Relaxed structures from a DFT study of a vacancy of Si next to interstitial F in SiGe (F-43m)

They can include metastable forms and reference structures, such as a clean host or a free molecule. Learned potentials proposed many of the starting structures, and made any amorphous part.

A periodic cell (FGe108Si107, charge -1, net moment 2 μB), relaxed in HSE06:
216
Lattice="-0.0001 0 -16.6403 16.6402 0 0.0001 0 -16.6402 0" pbc="T T T"
Ge 11.084 -16.638 -16.638
Ge 13.8 -13.806 -16.62
Ge 11.07 -11.069 -16.635
Ge 16.378 -16.433 -16.435
Si 1.433 -4.074 -15.353
Si 6.93 -15.26 -15.26
Si 4.153 -12.494 -15.265
Si 9.693 -12.471 -15.253
Si 1.385 -9.703 -15.257
Si 6.922 -9.703 -15.257
Si 12.477 -9.695 -15.254
Si 4.151 -6.918 -15.262
Si 9.7 -6.93 -15.257
Si 15.265 -6.921 -15.263
Si 6.922 -4.159 -15.26
Si 12.484 -4.158 -15.261
Si 4.123 -1.425 -15.326
Si 9.699 -1.388 -15.253
Si 1.399 -15.221 -15.221
Si 12.452 -15.241 -15.241
Si 15.242 -12.463 -15.246
Si 15.162 -1.388 -15.164
Ge 5.543 -13.873 -13.873
Ge 11.072 -13.855 -13.855
Ge 2.769 -11.1 -13.876
Ge 8.306 -11.088 -13.865
Ge 13.859 -11.08 -13.858
Ge 0 -8.313 -13.87
Ge 5.533 -8.313 -13.874
Ge 11.088 -8.313 -13.867
Ge 2.752 -5.504 -13.909
Ge 8.312 -5.543 -13.872
Ge 13.871 -5.544 -13.873
Ge 0.017 -2.774 -13.891
Ge 5.525 -2.761 -13.892
Ge 11.091 -2.774 -13.871
Ge 2.783 -0.027 -13.89
Ge 8.314 0 -13.865
Ge 13.802 -16.62 -13.808
Ge 16.626 -13.848 -13.848
Si 4.153 -15.266 -12.495
Si 9.693 -15.253 -12.471
Si 15.243 -15.247 -12.464
Si 1.382 -12.471 -12.471
Si 6.922 -12.481 -12.481
Si 12.474 -12.475 -12.475
Si 4.154 -9.709 -12.488
Si 9.701 -9.704 -12.481
Si 15.253 -9.696 -12.477
Si 1.39 -6.914 -12.501
Si 6.926 -6.933 -12.486
Si 12.48 -6.928 -12.483
Si 4.153 -4.155 -12.499
Si 9.702 -4.161 -12.485
Si 15.264 -4.154 -12.495
Si 1.382 -1.384 -12.488
Si 6.921 -1.391 -12.491
Si 12.442 -1.389 -12.446
Ge 11.07 -16.636 -11.07
Ge 2.769 -13.876 -11.1
Ge 8.306 -13.865 -11.088
Ge 13.859 -13.859 -11.08
Ge 5.538 -11.094 -11.094
Ge 11.086 -11.09 -11.09
Ge 16.634 -11.089 -11.089
Ge 2.767 -8.316 -11.107
Ge 8.314 -8.318 -11.096
Ge 13.863 -8.313 -11.091
Ge 0 -5.544 -11.1
Ge 5.538 -5.544 -11.105
Ge 11.092 -5.544 -11.095
Ge 2.77 -2.773 -11.101
Ge 8.314 -2.772 -11.101
Ge 13.872 -2.773 -11.098
Ge -0.002 -0.001 -11.092
Ge 5.541 -0.003 -11.098
Si 1.385 -15.257 -9.704
Si 6.922 -15.257 -9.703
Si 12.477 -15.254 -9.696
Si 4.154 -12.488 -9.709
Si 9.701 -12.481 -9.704
Si 15.253 -12.477 -9.696
Si 1.388 -9.71 -9.71
Si 6.929 -9.709 -9.709
Si 12.478 -9.705 -9.705
Si 4.158 -6.936 -9.716
Si 9.705 -6.933 -9.709
Si 15.255 -6.929 -9.707
Si 1.386 -4.16 -9.71
Si 6.93 -4.162 -9.716
Si 12.485 -4.16 -9.71
Si 4.155 -1.389 -9.708
Si 9.693 -1.39 -9.698
Si 15.254 -1.388 -9.704
Ge 0 -13.87 -8.313
Ge 5.533 -13.874 -8.313
Ge 11.088 -13.867 -8.314
Ge 2.767 -11.107 -8.316
Ge 8.314 -11.096 -8.318
Ge 13.863 -11.091 -8.313
Ge -0.001 -8.328 -8.328
Ge 5.542 -8.324 -8.324
Ge 11.092 -8.318 -8.318
Ge 2.774 -5.552 -8.327
Ge 8.318 -5.547 -8.324
Ge 13.87 -5.542 -8.316
Ge 0.004 -2.773 -8.316
Ge 5.547 -2.777 -8.327
Ge 11.097 -2.773 -8.323
Ge 2.77 -0.006 -8.314
Ge 8.312 -0.003 -8.317
Ge 13.87 -0.001 -8.312
Si 4.151 -15.262 -6.918
Si 9.701 -15.257 -6.931
Si 15.265 -15.263 -6.921
Si 1.39 -12.501 -6.914
Si 6.926 -12.486 -6.933
Si 12.48 -12.483 -6.928
Si 4.158 -9.716 -6.937
Si 9.705 -9.709 -6.933
Si 15.255 -9.707 -6.929
Si 1.388 -6.948 -6.948
Si 6.933 -6.938 -6.938
Si 12.483 -6.932 -6.932
Si 4.163 -4.165 -6.941
Si 9.712 -4.162 -6.938
Si 15.258 -4.157 -6.925
Si 1.39 -1.394 -6.921
Si 6.932 -1.391 -6.935
Si 12.483 -1.39 -6.929
Ge 2.774 -8.327 -5.552
Ge 0.01 -5.56 -5.56
Ge 5.55 -5.552 -5.552
Ge 8.324 -2.778 -5.553
Ge 2.752 -13.909 -5.504
Ge 8.312 -13.872 -5.543
Ge 13.871 -13.873 -5.544
Ge 0 -11.099 -5.545
Ge 5.538 -11.105 -5.544
Ge 11.092 -11.095 -5.544
Ge 8.318 -8.324 -5.547
Ge 13.87 -8.316 -5.542
Ge 11.098 -5.545 -5.545
Ge 2.793 -2.779 -5.547
Ge 13.879 -2.763 -5.531
Ge 0.013 -0.002 -5.524
Ge 5.545 -0.015 -5.545
Ge 11.092 -0.002 -5.547
Si 6.923 -15.26 -4.159
Si 12.484 -15.261 -4.158
Si 4.153 -12.498 -4.155
Si 9.702 -12.485 -4.161
Si 15.264 -12.495 -4.154
Si 1.386 -9.71 -4.16
Si 6.93 -9.716 -4.162
Si 12.485 -9.709 -4.16
Si 4.163 -6.941 -4.165
Si 9.712 -6.938 -4.162
Si 15.258 -6.925 -4.157
Si 1.404 -4.182 -4.181
Si 6.944 -4.167 -4.167
Si 12.488 -4.157 -4.157
Si 9.705 -1.388 -4.161
Si 1.431 -15.352 -4.074
Si 4.161 -1.385 -4.147
Si 15.294 -1.404 -4.131
Ge 0.016 -13.891 -2.773
Ge 5.526 -13.891 -2.762
Ge 11.091 -13.87 -2.775
Ge 2.77 -11.101 -2.773
Ge 8.314 -11.101 -2.772
Ge 13.872 -11.098 -2.773
Ge 0.004 -8.316 -2.773
Ge 5.547 -8.326 -2.777
Ge 11.096 -8.323 -2.773
Ge 8.325 -5.553 -2.777
Ge 2.794 -5.547 -2.779
Ge 13.879 -5.531 -2.763
Ge 0.083 -2.784 -2.782
Ge 5.554 -2.791 -2.79
Ge 11.093 -2.773 -2.773
Ge 8.314 -0.005 -2.773
Ge 13.873 -0.01 -2.77
Ge 2.71 -0.219 -2.642
Si 4.125 -15.324 -1.423
Si 9.699 -15.253 -1.388
Si 15.159 -15.162 -1.387
Si 1.382 -12.487 -1.383
Si 6.922 -12.49 -1.391
Si 12.441 -12.445 -1.389
Si 4.155 -9.708 -1.389
Si 9.692 -9.698 -1.39
Si 15.254 -9.704 -1.388
Si 1.39 -6.921 -1.394
Si 6.931 -6.935 -1.391
Si 12.483 -6.93 -1.39
Si 9.705 -4.16 -1.388
Si 4.159 -4.146 -1.383
Si 15.294 -4.132 -1.404
Si 6.922 -1.392 -1.392
Si 12.475 -1.382 -1.382
F 0.554 -0.91 -0.925
Ge 2.704 -2.638 -0.224
Ge 2.782 -13.889 -0.027
Ge 8.314 -13.865 0
Ge 5.541 -11.098 -0.003
Ge 16.639 -11.092 -0.001
Ge 2.77 -8.314 -0.005
Ge 8.311 -8.317 -0.003
Ge 13.87 -8.312 -0.001
Ge 0.014 -5.524 -0.002
Ge 5.544 -5.545 -0.015
Ge 11.092 -5.547 -0.002
Ge 8.314 -2.773 -0.005
Ge 13.873 -2.77 -0.01
Ge 5.538 -0.001 0
